Relaxed structures from a DFT study of the Al-terminated θ-CuAl2(110) / 4 atomic planes of Mo2N (fcc metal with ordered N in half of its octahedral holes)(001) / Al-terminated θ-CuAl2(110) junction

They can include metastable forms and reference structures, such as a clean host or a free molecule. Learned potentials proposed many of the starting structures, and made any amorphous part.

The stack (Al108Cu64Mo48N24), relaxed in r2SCAN under constraints:
244
Lattice="8.4075 0 0 -4.0576 12.3785 0 0 0 44" pbc="T T F"
Al 2.875 1.364 6.5
Al 7.108 3.839 6.5
Al 2.934 6.315 6.5
Al -1.241 8.791 6.5
Al 2.992 11.266 6.5
Cu 7.079 1.364 7.245
Cu 2.904 3.839 7.245
Cu -1.27 6.315 7.245
Cu 2.963 8.791 7.245
Cu -1.212 11.266 7.245
Cu 0.759 0.126 7.252
Cu 4.992 2.601 7.252
Cu 0.817 5.077 7.252
Cu 5.05 7.553 7.252
Cu 0.876 10.028 7.252
Al 4.963 0.126 7.996
Al 0.788 2.601 7.996
Al 5.021 5.077 7.996
Al 0.846 7.553 7.996
Al 5.079 10.028 7.996
Al 7.722 0.07 9.35
Al 2.203 0.181 9.35
Al 3.547 2.546 9.35
Al 6.436 2.657 9.35
Al -0.627 5.022 9.35
Al 2.262 5.132 9.35
Al 3.606 7.497 9.35
Al -1.913 7.608 9.35
Al -0.569 9.973 9.35
Al 2.32 10.084 9.35
Al 4.963 0.126 10.704
Al 0.788 2.601 10.704
Al 5.021 5.077 10.704
Al 0.846 7.553 10.704
Al 5.079 10.028 10.704
Cu 4.997 2.608 11.425
Cu -1.272 6.314 11.444
Cu 2.963 8.789 11.423
Cu 0.864 10.01 11.416
Cu -1.213 11.261 11.441
Cu 0.761 0.153 11.503
Cu 7.078 1.377 11.472
Cu 2.903 3.834 11.456
Cu 0.802 5.03 11.477
Cu 5.067 7.589 11.453
Al 2.938 6.318 12.049
Al 2.972 11.251 12.047
Al 2.904 1.379 12.112
Al 7.08 3.825 12.225
Al -1.225 8.795 12.238
Al 0.27 6.46 13.449
Al 5.59 6.207 13.475
Al -2.676 11.184 13.503
Al 0.287 11.356 13.489
Al 5.655 1.327 13.612
Al 0.05 1.353 13.641
Al 4.317 3.836 13.619
Al 1.556 8.83 13.597
Al 4.358 8.76 13.607
Al 1.473 3.884 13.657
Al 2.968 11.144 14.64
Al 2.886 1.566 14.733
Al 2.912 6.364 14.673
Al 7.07 3.709 14.906
Al -1.221 8.876 14.906
Cu -1.237 6.215 15.259
Cu -1.217 11.603 15.404
Cu 7.087 0.934 15.774
Cu 0.78 2.529 15.821
Cu 4.981 2.534 15.842
Cu 2.88 4.16 15.778
Cu 2.956 8.661 15.774
Cu -3.302 10.114 15.829
Cu 0.839 10.126 15.844
Al 5.154 7.525 16.214
Al 0.734 7.571 16.327
Al 0.875 0.175 16.717
Al 4.856 0.172 16.678
Al 0.557 4.776 16.845
Al 5.23 4.779 16.856
Cu 2.936 6.408 17.123
Cu 7.1 2.79 17.24
Al 2.993 10.663 17.212
Al 2.864 2.307 17.296
Al -1.24 10.286 17.312
Cu -1.285 6.509 17.524
N 4.96 0.293 18.719
N 0.746 0.302 18.766
Mo 7.062 0.319 18.95
N 0.797 4.449 18.893
N 5.005 4.449 18.892
N 0.861 8.541 18.929
N 5.05 8.547 18.938
Mo 2.85 0.28 18.996
Mo 0.761 2.382 19.023
Mo 4.994 2.377 18.987
Mo -3.347 10.559 18.994
Mo 0.889 10.553 18.968
Mo 2.901 4.462 19.073
Mo 0.857 6.527 19.093
Mo 5 6.538 19.098
Mo 2.955 8.517 19.071
Mo -1.301 4.47 19.2
Mo -1.25 8.517 19.199
Mo 4.975 0.354 20.838
Mo 2.877 2.329 20.778
Mo 7.081 2.349 20.823
Mo -1.227 10.625 20.785
Mo 2.974 10.645 20.766
Mo 0.741 0.351 20.879
Mo -1.274 6.488 20.919
Mo 2.926 6.494 20.89
Mo 0.84 4.433 21.002
Mo 4.97 4.442 21.001
Mo 0.886 8.57 21.013
Mo 5.022 8.569 21.024
N 4.978 2.38 21.148
N -3.334 10.661 21.102
N 0.877 10.665 21.09
N 0.779 2.382 21.18
N 0.827 6.494 21.23
N 5.027 6.495 21.231
N 2.877 2.402 22.941
N -1.229 10.668 22.891
N 2.979 10.667 22.89
N 7.086 2.403 22.972
N -1.279 6.497 23.031
N 2.933 6.501 23.019
Mo 7.094 0.341 23.12
Mo 2.816 0.351 23.118
Mo -1.288 8.592 23.108
Mo 2.984 8.593 23.097
Mo 2.914 4.432 23.241
Mo -3.328 10.668 23.231
Mo 0.873 10.674 23.202
Mo 4.982 2.435 23.297
Mo 0.778 2.454 23.342
Mo -1.319 4.43 23.282
Mo 0.825 6.538 23.336
Mo 5.032 6.517 23.354
Mo 4.957 0.313 24.92
Mo 0.849 8.645 24.922
Mo 0.754 0.321 25.048
Mo 5.05 8.645 25.05
Mo -1.259 10.635 25.028
Mo 3.005 10.624 25.023
Mo 2.895 2.402 25.097
Mo 7.069 2.407 25.133
Mo 0.806 4.503 25.124
Mo 2.946 6.603 25.127
N 2.859 0.335 25.227
N 7.058 0.334 25.228
Mo 5.001 4.465 25.171
Mo -1.291 6.61 25.153
N -1.262 8.621 25.192
N 2.955 8.615 25.183
N -1.304 4.491 25.401
N 2.91 4.482 25.354
Cu 0.884 10.654 26.597
Al 0.792 2.477 26.825
Al 0.838 6.875 26.808
Cu 4.964 1.994 26.88
Al 5.013 6.499 26.91
Cu -3.338 10.755 26.998
Al 3.098 0.008 27.276
Al 6.834 0.005 27.264
Al -1.199 4.612 27.442
Al 2.779 4.609 27.404
Al -1.136 9.592 27.794
Al 2.852 9.637 27.907
Cu 0.776 0.624 28.343
Cu 2.876 2.255 28.3
Cu 7.082 2.25 28.278
Cu 4.976 3.851 28.345
Cu -1.241 7.037 28.276
Cu 2.9 7.049 28.291
Cu 5.049 8.502 28.347
Cu 0.816 5.56 28.718
Cu 0.836 10.949 28.863
Al 4.993 1.076 29.215
Al 0.819 8.287 29.215
Al 0.769 3.219 29.388
Al -3.314 10.799 29.448
Al 5.038 6.019 29.482
Al 2.183 0.901 30.464
Al 7.746 0.948 30.501
Al 3.606 3.431 30.479
Al 6.408 3.457 30.509
Al -1.958 8.332 30.524
Al 3.648 8.403 30.513
Al -0.689 5.806 30.632
Al 2.275 5.978 30.619
Al 2.417 10.955 30.646
Al -0.672 10.702 30.671
Al 4.983 0.957 31.896
Al 0.822 8.366 31.883
Al 0.751 3.403 32.01
Al 5.034 5.909 32.074
Al -3.34 10.842 32.072
Cu 4.985 3.405 32.649
Cu 2.895 4.63 32.618
Cu -1.204 12.131 32.644
Cu 0.752 0.949 32.666
Cu 7.066 2.175 32.696
Cu 0.812 5.9 32.681
Cu -1.266 7.152 32.706
Cu 5.043 8.372 32.698
Cu 2.938 9.572 32.669
Cu 0.87 10.847 32.677
Al 2.868 2.181 33.418
Al -1.307 4.657 33.418
Al 2.926 7.133 33.418
Al -1.248 9.608 33.418
Al 2.985 12.084 33.418
Al 5.627 2.126 34.772
Al 0.108 2.236 34.772
Al 1.453 4.602 34.772
Al 4.341 4.712 34.772
Al 5.686 7.077 34.772
Al 0.167 7.188 34.772
Al 1.511 9.553 34.772
Al 4.4 9.664 34.772
Al -2.663 12.029 34.772
Al 0.225 12.139 34.772
Al 2.868 2.181 36.126
Al -1.307 4.657 36.126
Al 2.926 7.133 36.126
Al -1.248 9.608 36.126
Al 2.985 12.084 36.126
Cu 0.751 0.943 36.877
Cu 7.072 2.181 36.87
Cu 4.984 3.419 36.877
Cu 2.897 4.657 36.87
Cu 0.81 5.895 36.877
Cu -1.277 7.133 36.87
Cu 5.043 8.37 36.877
Cu 2.956 9.608 36.87
Cu 0.868 10.846 36.877
Cu -1.219 12.084 36.87
Al 4.955 0.943 37.622
Al 0.781 3.419 37.622
Al 5.014 5.895 37.622
Al 0.839 8.37 37.622
Al -3.336 10.846 37.622

The stack (Al106Cu63Mo48N24), relaxed in r2SCAN under constraints:
241
Lattice="8.4075 0 0 -4.0576 12.3785 0 0 0 44" pbc="T T F"
Al 5.634 0.149 6.5
Al 1.46 2.624 6.5
Al 5.693 5.1 6.5
Al 1.518 7.576 6.5
Al -2.656 10.051 6.5
Cu 1.43 0.149 7.245
Cu 5.663 2.624 7.245
Cu 1.489 5.1 7.245
Cu 5.722 7.576 7.245
Cu 1.547 10.051 7.245
Cu 7.751 1.387 7.252
Cu 3.576 3.862 7.252
Cu -0.598 6.338 7.252
Cu 3.635 8.814 7.252
Cu -0.54 11.289 7.252
Al 3.547 1.387 7.996
Al -0.628 3.862 7.996
Al 3.605 6.338 7.996
Al -0.569 8.814 7.996
Al 3.664 11.289 7.996
Al 6.306 1.331 9.35
Al 0.788 1.442 9.35
Al 2.132 3.807 9.35
Al 5.021 3.918 9.35
Al -2.043 6.283 9.35
Al 0.846 6.393 9.35
Al 2.19 8.758 9.35
Al 5.079 8.869 9.35
Al -1.984 11.234 9.35
Al 0.904 11.345 9.35
Al 3.547 1.387 10.704
Al -0.628 3.862 10.704
Al 3.605 6.338 10.704
Al -0.569 8.814 10.704
Al 3.664 11.289 10.704
Cu 7.734 1.352 11.431
Cu -0.576 6.36 11.443
Cu 5.719 7.56 11.427
Cu 1.436 0.157 11.454
Cu 5.65 2.569 11.472
Cu 3.573 3.861 11.462
Cu 1.505 5.167 11.474
Cu 3.602 8.79 11.471
Cu 1.548 10.049 11.488
Cu -0.509 11.319 11.451
Al -2.651 10.047 11.904
Al 1.439 2.644 11.958
Al 5.708 5.085 11.986
Al 5.656 0.111 12.293
Al 1.49 7.622 12.341
Al 8.287 0.077 13.547
Al 7.122 2.726 13.506
Al 4.267 7.546 13.514
Al -1.213 7.643 13.534
Al 2.869 0.102 13.559
Al 4.313 2.621 13.589
Al 2.87 5.05 13.596
Al 0.075 5.069 13.583
Al 0.152 9.984 13.61
Al 2.882 10.029 13.688
Al 1.456 2.698 14.513
Al -2.724 10.083 14.452
Al 5.696 5.02 14.564
Al 1.457 12.366 14.996
Al 1.483 7.481 15.102
Cu 5.701 7.793 15.513
Cu 1.37 0.045 15.56
Cu 3.465 1.399 15.598
Cu 7.728 1.546 15.588
Cu -0.683 6.255 15.641
Cu 3.635 6.278 15.587
Cu -0.628 11.117 15.734
Cu 3.743 3.829 15.823
Cu 1.506 4.979 15.89
Cu 1.554 10.011 16.209
Al 3.618 8.645 16.312
Al -0.611 8.657 16.343
Al 3.627 11.505 16.269
Al -0.656 3.922 16.424
Al 5.569 2.194 16.568
Cu -2.713 10.129 16.817
Al 1.431 2.04 16.956
Al 5.623 5.907 16.98
N 3.538 8.099 18.344
N -0.615 8.153 18.337
N 3.587 12.214 18.327
N -0.581 12.268 18.392
Mo 3.53 1.93 18.525
Mo 7.655 1.89 18.508
N -0.682 4.002 18.456
N 3.499 4.001 18.518
Mo 1.429 4.013 18.65
Mo 3.514 6.04 18.571
Mo -0.661 6.081 18.565
Mo 5.662 8.148 18.581
Mo 1.462 8.193 18.591
Mo 3.573 10.165 18.585
Mo -0.613 10.255 18.559
Mo -2.682 12.218 18.561
Mo 1.489 12.226 18.554
Mo 5.593 3.958 18.66
Mo 1.381 1.912 20.301
Mo 5.598 1.871 20.332
Mo 1.428 6.098 20.346
Mo 5.641 6.073 20.333
Mo 1.484 10.179 20.337
Mo -0.639 8.114 20.443
Mo -2.718 10.191 20.363
Mo 3.611 12.258 20.439
Mo -0.683 4.031 20.528
Mo 3.558 8.127 20.459
Mo -0.581 12.248 20.481
N 3.481 1.942 20.633
Mo 3.509 4.038 20.583
N 7.7 1.944 20.65
N -0.668 6.088 20.738
N 3.534 6.099 20.731
N -0.62 10.17 20.7
N 3.591 10.191 20.721
N 1.379 1.935 22.427
N 5.601 1.955 22.44
N 1.433 6.088 22.5
N 5.64 6.099 22.475
N -2.718 10.178 22.508
N 1.49 10.181 22.469
Mo 1.531 12.243 22.569
Mo 3.486 1.964 22.726
Mo 1.388 4.024 22.686
Mo 5.635 4.021 22.667
Mo 1.459 8.145 22.714
Mo -2.74 12.241 22.703
Mo 7.702 1.973 22.768
Mo 5.656 8.127 22.806
Mo -0.62 10.235 22.838
Mo 3.597 10.213 22.849
Mo -0.673 6.083 22.86
Mo 3.541 6.061 22.856
Mo 3.512 3.946 24.507
Mo -0.591 12.331 24.466
Mo 5.595 1.93 24.551
Mo 1.417 1.963 24.57
Mo -0.686 3.975 24.583
Mo 1.421 6.029 24.632
Mo -0.638 8.18 24.643
Mo 1.515 10.247 24.591
N 1.522 12.292 24.635
Mo 3.61 12.311 24.586
N 5.617 4.002 24.748
Mo 5.649 6.074 24.661
Mo 3.554 8.126 24.665
Mo -2.733 10.273 24.683
N 1.414 3.992 24.813
N 1.461 8.134 24.803
N -2.689 12.314 24.832
N 5.662 8.17 24.916
Al 3.512 5.841 26.344
Al -0.585 10.448 26.318
Al -0.675 6.151 26.376
Al 3.544 10.125 26.428
Cu 7.671 2.008 26.489
Cu 1.125 12.31 26.571
Cu 3.521 1.995 26.741
Al 5.52 3.684 26.708
Al 1.342 8.135 26.812
Al 1.374 0.521 26.898
Al 1.447 3.459 26.905
Al 5.679 8.201 26.92
Cu 1.465 5.81 27.798
Cu 5.542 5.854 27.806
Cu -2.655 10.578 27.783
Cu 3.511 12.139 27.806
Cu -0.714 4.247 27.865
Cu 3.477 7.601 27.919
Cu 1.466 10.396 27.925
Cu 5.725 1.617 28.07
Cu -0.646 8.939 28.083
Al -0.506 12.223 28.463
Al 3.526 4.221 28.554
Al -0.374 2.004 28.944
Al -0.713 6.701 28.967
Al 3.639 9.758 29.056
Al 2.17 2.038 29.871
Al 0.745 4.449 29.944
Al -3.3 12.021 29.911
Al 2.098 12.089 29.892
Al 6.223 4.477 29.951
Al 2.12 6.976 29.974
Al 4.927 7.072 30.011
Al -2.119 9.355 30.048
Al 0.738 9.496 30.08
Al 4.887 2.176 30.208
Al -0.649 11.959 31.195
Al 3.468 4.479 31.267
Al -0.749 6.976 31.548
Al 7.626 2.024 31.555
Al 3.541 9.427 31.615
Cu 5.502 0.737 32.139
Cu 3.393 2.003 32.125
Cu 1.351 3.284 32.1
Cu -0.739 4.502 32.117
Cu 5.558 5.698 32.135
Cu 3.485 6.918 32.097
Cu 1.395 8.189 32.077
Cu -0.69 9.495 32.118
Cu -2.742 10.755 32.104
Cu 3.544 11.923 32.077
Al 1.309 0.781 32.862
Al 5.542 3.257 32.862
Al 1.367 5.732 32.862
Al 5.6 8.208 32.862
Al 1.426 10.684 32.862
Al 4.068 0.726 34.216
Al 6.957 0.836 34.216
Al -0.106 3.202 34.216
Al 2.782 3.312 34.216
Al 4.127 5.677 34.216
Al -1.392 5.788 34.216
Al -0.048 8.153 34.216
Al 2.841 8.263 34.216
Al 4.185 10.629 34.216
Al -1.334 10.739 34.216
Al 1.309 0.781 35.57
Al 5.542 3.257 35.57
Al 1.367 5.732 35.57
Al 5.6 8.208 35.57
Al 1.426 10.684 35.57
Cu 5.512 0.781 36.315
Cu 3.425 2.019 36.322
Cu 1.338 3.257 36.315
Cu -0.749 4.495 36.322
Cu 5.571 5.732 36.315
Cu 3.484 6.97 36.322
Cu 1.396 8.208 36.315
Cu -0.691 9.446 36.322
Cu -2.778 10.684 36.315
Cu 3.542 11.922 36.322
Al 7.629 2.019 37.066
Al 3.454 4.495 37.066
Al -0.72 6.97 37.066
Al 3.513 9.446 37.066
Al -0.662 11.922 37.066

The stack (Al104Cu62Mo48N24), relaxed in r2SCAN under constraints:
238
Lattice="8.4075 0 0 -4.0576 12.3785 0 0 0 44" pbc="T T F"
Al 7.021 2.317 6.5
Al 2.847 4.792 6.5
Al -1.328 7.268 6.5
Al 2.905 9.744 6.5
Al -1.269 12.219 6.5
Cu 2.818 2.317 7.245
Cu -1.357 4.792 7.245
Cu 2.876 7.268 7.245
Cu -1.298 9.744 7.245
Cu 2.935 12.219 7.245
Cu 4.905 1.079 7.252
Cu 0.73 3.555 7.252
Cu 4.963 6.03 7.252
Cu 0.789 8.506 7.252
Cu -3.386 10.982 7.252
Al 0.701 1.079 7.996
Al 4.934 3.555 7.996
Al 0.76 6.03 7.996
Al 4.993 8.506 7.996
Al 0.818 10.982 7.996
Al 3.46 1.023 9.35
Al 6.349 1.134 9.35
Al -0.714 3.499 9.35
Al 2.175 3.61 9.35
Al 3.519 5.975 9.35
Al 6.408 6.086 9.35
Al -0.656 8.451 9.35
Al 2.233 8.561 9.35
Al 3.577 10.926 9.35
Al -1.941 11.037 9.35
Al 0.701 1.079 10.704
Al 4.934 3.555 10.704
Al 0.76 6.03 10.704
Al 4.993 8.506 10.704
Al 0.818 10.982 10.704
Cu -1.355 4.805 11.425
Cu 4.94 6.006 11.441
Cu -3.371 11.015 11.433
Cu 4.874 1.048 11.453
Cu 2.818 2.32 11.489
Cu 0.763 3.578 11.469
Cu 2.86 7.203 11.473
Cu 0.793 8.511 11.461
Cu -1.286 9.8 11.472
Cu 2.927 12.208 11.457
Al 7.015 2.319 11.904
Al -1.343 7.281 11.966
Al 2.926 9.722 11.976
Al 2.874 4.747 12.34
Al -1.292 12.256 12.294
Al 5.576 4.731 13.534
Al 0.098 4.822 13.51
Al -2.762 9.647 13.509
Al -3.922 12.296 13.549
Al 4.214 2.386 13.61
Al 1.494 7.325 13.594
Al 4.283 7.307 13.58
Al 0.048 9.75 13.595
Al 1.493 12.265 13.565
Al 1.484 2.34 13.689
Al 7.089 2.293 14.451
Al -1.341 7.335 14.536
Al 2.899 9.67 14.536
Al 2.908 0.006 14.998
Al 2.881 4.896 15.097
Cu -1.338 4.59 15.515
Cu 0.727 6.091 15.575
Cu 5.045 6.126 15.637
Cu -3.362 10.827 15.594
Cu 0.899 10.968 15.615
Cu 2.995 12.331 15.558
Cu 4.993 1.254 15.733
Cu 0.585 8.532 15.821
Cu 2.847 7.392 15.904
Cu 2.81 2.355 16.217
Al 0.74 0.851 16.293
Al 0.746 3.72 16.289
Al 4.975 3.715 16.329
Al 5.016 8.462 16.422
Al -1.204 10.207 16.602
Cu 7.081 2.244 16.816
Al -1.257 6.498 16.966
Al 2.934 10.358 16.974
N 0.782 0.171 18.338
N 4.982 4.233 18.32
N 0.831 4.297 18.328
N 4.951 0.117 18.409
Mo 4.979 2.131 18.55
N 0.867 8.393 18.504
N 5.05 8.382 18.452
Mo -3.291 10.487 18.533
Mo 2.88 0.164 18.562
Mo 7.05 0.171 18.572
Mo 0.792 2.23 18.578
Mo -1.294 4.241 18.563
Mo 2.906 4.187 18.58
Mo 5.028 6.303 18.553
Mo 0.858 6.359 18.55
Mo 0.841 10.456 18.571
Mo -1.226 8.434 18.67
Mo 2.938 8.375 18.653
Mo 2.885 2.218 20.336
Mo -1.276 6.311 20.319
Mo 2.943 6.292 20.341
Mo 2.983 10.459 20.331
Mo 0.755 0.135 20.446
Mo 7.087 2.2 20.352
Mo 0.804 4.263 20.446
Mo 5.013 4.275 20.431
Mo -1.228 10.504 20.362
Mo 4.958 0.141 20.495
Mo 5.049 8.389 20.524
Mo 0.863 8.39 20.574
N 0.783 2.194 20.696
N 4.986 2.216 20.679
N 0.836 6.31 20.688
N 5.034 6.315 20.717
N -3.332 10.464 20.689
N 0.884 10.47 20.726
N -1.275 6.315 22.442
N 2.883 2.211 22.472
N 7.088 2.189 22.49
N 2.941 6.32 22.479
N -1.227 10.474 22.48
N 2.982 10.469 22.451
Mo -1.254 8.394 22.594
Mo 2.967 8.395 22.643
Mo 2.863 0.143 22.722
Mo 7.061 0.13 22.737
Mo -1.292 4.264 22.674
Mo 2.912 4.271 22.722
Mo 0.781 2.188 22.832
Mo 4.987 2.205 22.817
Mo 0.837 6.28 22.806
Mo 5.033 6.325 22.837
Mo -3.335 10.492 22.827
Mo 0.885 10.473 22.849
Mo 0.834 8.35 24.498
Mo 5.078 8.409 24.515
Mo 0.761 0.219 24.588
Mo 4.96 0.165 24.606
Mo 2.875 2.175 24.59
Mo 7.095 2.274 24.619
Mo 0.787 4.242 24.606
Mo 5.024 4.235 24.596
Mo -1.233 6.328 24.597
Mo 2.899 6.297 24.635
Mo -1.248 10.425 24.618
Mo 2.988 10.481 24.615
N -1.259 8.391 24.663
N 2.966 8.402 24.716
N 2.835 0.109 24.84
N 7.092 0.172 24.848
N 2.885 4.234 24.83
N -1.285 4.289 24.76
Al 5.082 6.426 26.195
Al 0.866 10.285 26.203
Cu 4.993 2.161 26.353
Al 0.812 6.577 26.566
Al 3 8.322 26.746
Al 7.099 0.69 26.839
Al 2.92 0.685 26.878
Al 2.926 3.554 26.875
Cu 0.856 2.05 26.95
Cu -0.976 8.251 27.348
Cu 5.169 9.391 27.265
Cu 7.081 3.151 27.436
Cu 2.971 10.657 27.531
Cu 5.021 4.453 27.61
Cu -1.29 5.815 27.553
Cu 2.971 5.957 27.574
Cu -1.119 10.692 27.593
Cu 0.946 12.194 27.654
Al -3.273 11.887 28.071
Al 0.758 4.4 28.17
Al 5.117 7.113 28.633
Al 0.949 9.449 28.632
Al 4.985 2.112 28.717
Al 2.182 2.065 29.479
Al -0.549 2.018 29.559
Al 3.531 4.487 29.619
Al 6.523 4.518 29.604
Al -0.44 7.032 29.574
Al -1.886 9.458 29.574
Al 3.732 9.476 29.588
Al 2.44 12.052 29.634
Al 2.37 7.135 29.659
Al -0.49 11.961 29.658
Al -3.265 12.036 30.828
Al 0.901 4.527 30.874
Al 5.09 7.061 31.193
Al 0.951 9.502 31.203
Al 5.058 2.085 31.265
Cu 2.903 0.826 31.7
Cu 0.848 2.084 31.679
Cu 7.199 3.356 31.716
Cu 5.089 4.574 31.712
Cu 2.979 5.767 31.735
Cu 0.894 6.982 31.696
Cu -1.185 8.272 31.707
Cu 5.156 9.58 31.695
Cu 3.076 10.776 31.728
Cu 0.963 11.978 31.743
Al 7.139 0.849 32.464
Al 2.965 3.325 32.464
Al -1.21 5.801 32.464
Al 3.023 8.277 32.464
Al -1.151 10.752 32.464
Al 1.491 0.794 33.818
Al 4.38 0.905 33.818
Al 5.724 3.27 33.818
Al 0.205 3.38 33.818
Al 1.55 5.746 33.818
Al 4.438 5.856 33.818
Al -2.625 8.221 33.818
Al 0.264 8.332 33.818
Al 1.608 10.697 33.818
Al 4.497 10.808 33.818
Al 7.139 0.849 35.172
Al 2.965 3.325 35.172
Al -1.21 5.801 35.172
Al 3.023 8.277 35.172
Al -1.151 10.752 35.172
Cu 2.935 0.849 35.917
Cu 0.848 2.087 35.924
Cu 7.168 3.325 35.917
Cu 5.081 4.563 35.924
Cu 2.994 5.801 35.917
Cu 0.907 7.039 35.924
Cu -1.181 8.277 35.917
Cu 5.14 9.514 35.924
Cu 3.052 10.752 35.917
Cu 0.965 11.99 35.924
Al 5.052 2.087 36.668
Al 0.877 4.563 36.668
Al 5.11 7.039 36.668
Al 0.936 9.514 36.668
Al -3.239 11.99 36.668
